Relaxed point defects in ZnSeInAs (Pmn21)

Each is one defect in a periodic cell, named by the atoms that it adds and removes. Nearby atoms may have rearranged, and its site needn't be the most stable one. Unless it was free, the lattice is the bulk crystal's, which may come from another functional.

As in place of one Se atom (As25In24Se23Zn24, charge -1), relaxed in r2SCAN+rVV10:
96
Lattice="0 8.3104 -11.6703 0 -8.3104 -11.6703 -12.5062 8.3104 0" pbc="T T T"
Se -10.403 7.376 -21.962
Zn -2.011 0.987 -20.353
In -10.44 5.189 -20.435
In -6.25 5.164 -20.43
As -0.002 0.876 -19.052
Se -4.179 0.924 -19.04
As 0.001 -2.962 -18.876
As -8.342 5.339 -18.909
As -4.159 5.327 -18.907
In -0.001 3.009 -17.613
Zn -4.159 -1.005 -17.494
In -8.343 3.133 -17.521
In -4.146 3.116 -17.516
Zn -8.345 7.305 -17.495
Zn -12.504 7.374 -17.505
Se -6.253 -0.936 -16.116
Se -2.092 -0.95 -16.094
Se -10.412 7.361 -16.094
Se -6.252 7.374 -16.116
As -10.427 2.959 -15.987
As -6.25 2.96 -16.002
As -2.058 2.97 -15.994
As -10.45 11.28 -15.994
In -2.084 -3.144 -14.597
Zn -10.422 1.001 -14.571
Zn -6.249 1.005 -14.58
Zn -2.091 1.009 -14.585
In -10.422 5.167 -14.597
In -6.251 5.163 -14.613
In -2.082 5.156 -14.604
Zn -10.419 9.32 -14.585
Zn -6.26 9.315 -14.58
Se -8.33 0.925 -13.195
Se -4.171 0.926 -13.187
Se -0.002 0.923 -13.196
Se -8.337 9.237 -13.187
Se -4.179 9.235 -13.196
As -4.176 -2.975 -13.076
As 0 -2.987 -13.061
As -8.33 5.336 -13.077
As -4.172 5.338 -13.077
As 0 5.339 -13.069
In -4.169 -5.174 -11.684
In -0.001 -5.187 -11.658
Zn -8.329 -1.017 -11.658
Zn -4.166 -1.018 -11.656
Zn 0.001 -1.017 -11.659
In -8.338 3.137 -11.685
In -4.164 3.137 -11.682
In -0.001 3.129 -11.687
Zn -8.339 7.292 -11.656
Zn -4.175 7.293 -11.658
In -8.343 11.448 -11.682
Zn -12.505 15.601 -11.643
Se -6.246 -0.936 -10.271
Se -2.083 -0.943 -10.276
Se -10.422 7.368 -10.276
Se -6.259 7.374 -10.271
Se -2.102 7.376 -10.292
As -2.101 -5.373 -10.15
As -10.407 2.938 -10.152
As -6.249 2.961 -10.154
As -6.259 11.271 -10.154
As -2.082 2.97 -10.146
As -10.426 11.28 -10.146
In -2.063 -3.163 -8.766
In -10.442 5.148 -8.766
In -6.255 5.164 -8.759
In -2.065 5.19 -8.764
Zn -10.499 0.989 -8.684
Zn -6.254 1.004 -8.732
Zn -2.08 1 -8.745
Zn -10.431 9.31 -8.744
Zn -6.257 9.314 -8.732
Se -8.33 0.924 -7.37
Se -4.16 0.922 -7.359
Se -0.002 0.909 -7.356
Se -8.35 9.232 -7.358
As 0.001 -2.995 -7.209
As -8.346 5.328 -7.237
As -4.163 5.339 -7.238
In -4.165 3.132 -5.851
In -0.001 3.125 -5.866
Zn -4.163 -1.021 -5.823
In -8.362 3.116 -5.846
Zn -12.505 7.279 -5.821
Zn -8.341 7.289 -5.822
Se -2.083 -0.938 -4.436
Se -10.421 7.373 -4.435
As -6.258 2.96 -4.331
As -2.081 2.959 -4.317
Zn -2.087 1 -2.902
In -10.424 5.156 -2.934
In -6.255 5.163 -2.942
Se -0.002 0.919 -1.52
As -8.334 5.338 -1.407

Zn in place of one In atom (As24In23Se24Zn25, charge -1), relaxed in r2SCAN+rVV10:
96
Lattice="0 8.3104 -11.6703 0 -8.3104 -11.6703 -12.5062 8.3104 0" pbc="T T T"
Se -10.424 7.382 -21.95
Zn -2.071 1.059 -20.453
In -10.421 5.175 -20.449
In -6.24 5.163 -20.433
Se -4.152 0.927 -19.036
Se 0 0.925 -19.034
As 0.001 -2.977 -18.91
As -8.335 5.336 -18.912
As -4.138 5.332 -18.923
Zn -4.154 -1.012 -17.494
In -8.345 3.134 -17.514
In -4.161 3.132 -17.525
In 0 3.131 -17.53
Zn -12.504 7.3 -17.495
Zn -8.35 7.298 -17.494
Se -2.076 -0.951 -16.102
Se -6.253 -0.939 -16.122
Se -10.428 7.36 -16.102
Se -6.25 7.371 -16.122
As -10.422 2.964 -15.98
As -6.248 2.961 -15.996
As -2.08 2.957 -15.985
As -10.426 11.268 -15.986
In -2.032 -3.151 -14.553
Zn -6.263 1.001 -14.577
Zn -2.08 0.991 -14.573
In -10.472 5.159 -14.552
In -6.264 5.165 -14.6
In -2.079 5.167 -14.601
Zn -10.428 9.303 -14.573
Zn -6.245 9.311 -14.578
Zn -10.466 1.009 -14.547
Se -8.344 0.928 -13.199
Se -4.173 0.918 -13.195
Se -0.001 0.905 -13.186
Se -8.334 9.228 -13.195
Se -4.162 9.239 -13.2
As -4.162 -2.985 -13.07
As -8.342 5.325 -13.069
As -4.171 5.334 -13.075
As 0.001 5.348 -13.061
As 0.001 -3.117 -12.971
In -4.103 -5.183 -11.652
Zn -0.002 -5.21 -11.714
Zn -8.341 -1.009 -11.662
Zn -4.16 -1.027 -11.652
In -8.405 3.127 -11.652
In -4.187 3.126 -11.685
In -0.001 3.125 -11.692
Zn -12.504 7.229 -11.689
Zn -8.341 7.284 -11.652
Zn -4.16 7.301 -11.663
In -8.321 11.437 -11.685
Zn -12.503 15.662 -11.687
As -1.945 -5.353 -10.253
Se -6.255 -0.937 -10.275
Se -2.076 -0.946 -10.276
As -10.564 2.957 -10.254
Se -10.427 7.365 -10.276
Se -6.247 7.373 -10.275
Se -2.078 7.382 -10.28
As -6.278 2.961 -10.16
As -2.092 2.96 -10.16
As -10.416 11.27 -10.16
As -6.23 11.271 -10.16
In -2.063 -3.203 -8.813
Zn -10.435 1.06 -8.782
In -10.442 5.107 -8.814
In -6.265 5.163 -8.763
In -2.083 5.175 -8.778
Zn -6.265 1.006 -8.738
Zn -2.086 0.993 -8.748
Zn -10.421 9.304 -8.748
Zn -6.242 9.316 -8.738
Se -8.355 0.927 -7.365
Se -4.17 0.924 -7.359
Se -0.001 0.922 -7.36
Se -8.336 9.236 -7.359
As -8.367 5.332 -7.253
As 0.001 -2.978 -7.247
As -4.169 5.336 -7.242
In -8.345 3.133 -5.855
Zn -4.152 -1.022 -5.825
In -4.16 3.133 -5.844
In 0 3.127 -5.841
Zn -12.504 7.285 -5.824
Zn -8.351 7.289 -5.825
Se -2.076 -0.93 -4.432
Se -10.426 7.38 -4.432
As -6.258 2.961 -4.326
As -2.084 2.964 -4.31
Zn -2.04 1.01 -2.877
In -10.426 5.167 -2.93
In -6.24 5.165 -2.93
Se 0 1.019 -1.471
As -8.333 5.334 -1.405
